Relaxed structures: YOBr on Mo0.5W0.5S2

In the stack, the two sheets are strained by up to about 3% to share a cell.

The stack (Br30Mo12O30S48W12Y30), relaxed in r2SCAN+rVV10:
162
Lattice="11.2292 0 0 0 19.07 0 0 0 26.1658" pbc="T T F"
S 3.742 0 7.011
S 9.353 0 7.018
S 0.941 1.591 7.009
S 6.558 1.591 7.013
S 3.742 3.175 7.01
S 9.354 3.176 7.018
S 0.938 4.767 7.01
S 6.556 4.767 7.013
S 3.743 6.359 7.008
S 9.355 6.359 7.018
S 0.938 7.943 7.011
S 6.558 7.943 7.015
S 3.743 9.535 7.008
S 9.355 9.534 7.017
S 0.938 11.127 7.011
S 6.558 11.126 7.014
S 3.742 12.71 7.009
S 9.355 12.711 7.018
S 0.939 14.302 7.009
S 6.556 14.302 7.012
S 3.742 15.894 7.011
S 9.354 15.893 7.018
S 0.942 17.478 7.008
S 6.558 17.478 7.013
Mo 0.005 -0.001 8.557
Mo 5.618 0 8.558
W 2.797 1.589 8.557
W 8.41 1.589 8.567
Mo 0.003 3.176 8.56
Mo 5.617 3.177 8.56
W 2.796 4.768 8.552
W 8.411 4.768 8.565
Mo 0.004 6.356 8.563
Mo 5.617 6.357 8.561
W 2.793 7.946 8.552
W 8.411 7.945 8.565
Mo 0.005 9.535 8.562
Mo 5.619 9.535 8.56
W 2.794 11.123 8.553
W 8.411 11.124 8.566
Mo 0.003 12.714 8.562
Mo 5.617 12.712 8.56
W 2.797 14.301 8.554
W 8.411 14.302 8.565
Mo 0.003 15.892 8.559
Mo 5.616 15.892 8.559
W 2.798 17.48 8.558
W 8.41 17.48 8.567
S 3.741 0.001 10.105
S 9.358 0 10.112
S 0.948 1.585 10.102
S 6.551 1.586 10.11
S 3.738 3.185 10.103
S 9.357 3.181 10.114
S 0.945 4.763 10.105
S 6.552 4.765 10.11
S 3.735 6.36 10.095
S 9.359 6.357 10.112
S 0.945 7.945 10.113
S 6.553 7.946 10.117
S 3.738 9.533 10.092
S 9.36 9.534 10.107
S 0.945 11.126 10.112
S 6.553 11.125 10.116
S 3.737 12.707 10.099
S 9.357 12.712 10.113
S 0.946 14.306 10.102
S 6.551 14.304 10.108
S 3.739 15.886 10.107
S 9.356 15.889 10.116
S 0.948 17.482 10.1
S 6.55 17.482 10.109
Br 0.303 2.084 13.577
Br 4.055 2.07 13.57
Br 7.799 2.078 13.568
Br 0.306 5.897 13.568
Br 4.056 5.884 13.581
Br 7.795 5.892 13.566
Br 0.307 9.702 13.565
Br 4.057 9.708 13.585
Br 7.794 9.705 13.565
Br 0.305 13.511 13.573
Br 4.055 13.529 13.575
Br 7.797 13.518 13.567
Br 0.302 17.331 13.58
Br 4.054 17.336 13.566
Br 7.801 17.332 13.569
Y 2.183 0.17 15.228
Y 5.925 0.17 15.227
Y 9.667 0.17 15.227
Y 2.182 3.984 15.228
Y 5.926 3.984 15.227
Y 9.668 3.984 15.227
Y 2.181 7.798 15.228
Y 5.926 7.798 15.228
Y 9.668 7.798 15.226
Y 2.181 11.612 15.228
Y 5.926 11.612 15.227
Y 9.668 11.613 15.226
Y 2.182 15.426 15.228
Y 5.925 15.426 15.227
Y 9.668 15.427 15.227
O 0.311 0.17 16.387
O 4.054 0.17 16.388
O 7.797 0.17 16.387
O 2.183 2.077 16.363
O 5.926 2.077 16.363
O 9.669 2.077 16.365
O 0.311 3.985 16.387
O 4.054 3.984 16.387
O 7.797 3.984 16.387
O 2.182 5.891 16.363
O 5.926 5.891 16.364
O 9.669 5.891 16.363
O 0.311 7.798 16.387
O 4.054 7.798 16.387
O 7.797 7.798 16.387
O 2.182 9.705 16.364
O 5.927 9.705 16.365
O 9.669 9.705 16.363
O 0.311 11.612 16.387
O 4.054 11.613 16.387
O 7.797 11.612 16.387
O 2.183 13.519 16.363
O 5.926 13.519 16.363
O 9.669 13.519 16.364
O 0.311 15.426 16.387
O 4.054 15.427 16.387
O 7.797 15.426 16.387
O 2.183 17.333 16.363
O 5.926 17.333 16.363
O 9.668 17.333 16.365
Y 0.31 2.077 17.523
Y 4.054 2.077 17.524
Y 7.797 2.077 17.523
Y 0.31 5.891 17.524
Y 4.054 5.891 17.523
Y 7.797 5.891 17.524
Y 0.31 9.705 17.524
Y 4.054 9.705 17.523
Y 7.797 9.705 17.524
Y 0.31 13.519 17.523
Y 4.054 13.519 17.523
Y 7.797 13.519 17.523
Y 0.31 17.333 17.523
Y 4.054 17.333 17.524
Y 7.797 17.333 17.524
Br 2.18 0.171 19.182
Br 5.923 0.171 19.182
Br 9.666 0.171 19.182
Br 2.18 3.985 19.182
Br 5.923 3.985 19.182
Br 9.666 3.985 19.182
Br 2.18 7.799 19.182
Br 5.923 7.799 19.182
Br 9.666 7.799 19.182
Br 2.18 11.613 19.182
Br 5.923 11.613 19.182
Br 9.666 11.613 19.182
Br 2.18 15.427 19.182
Br 5.923 15.427 19.182
Br 9.666 15.427 19.182
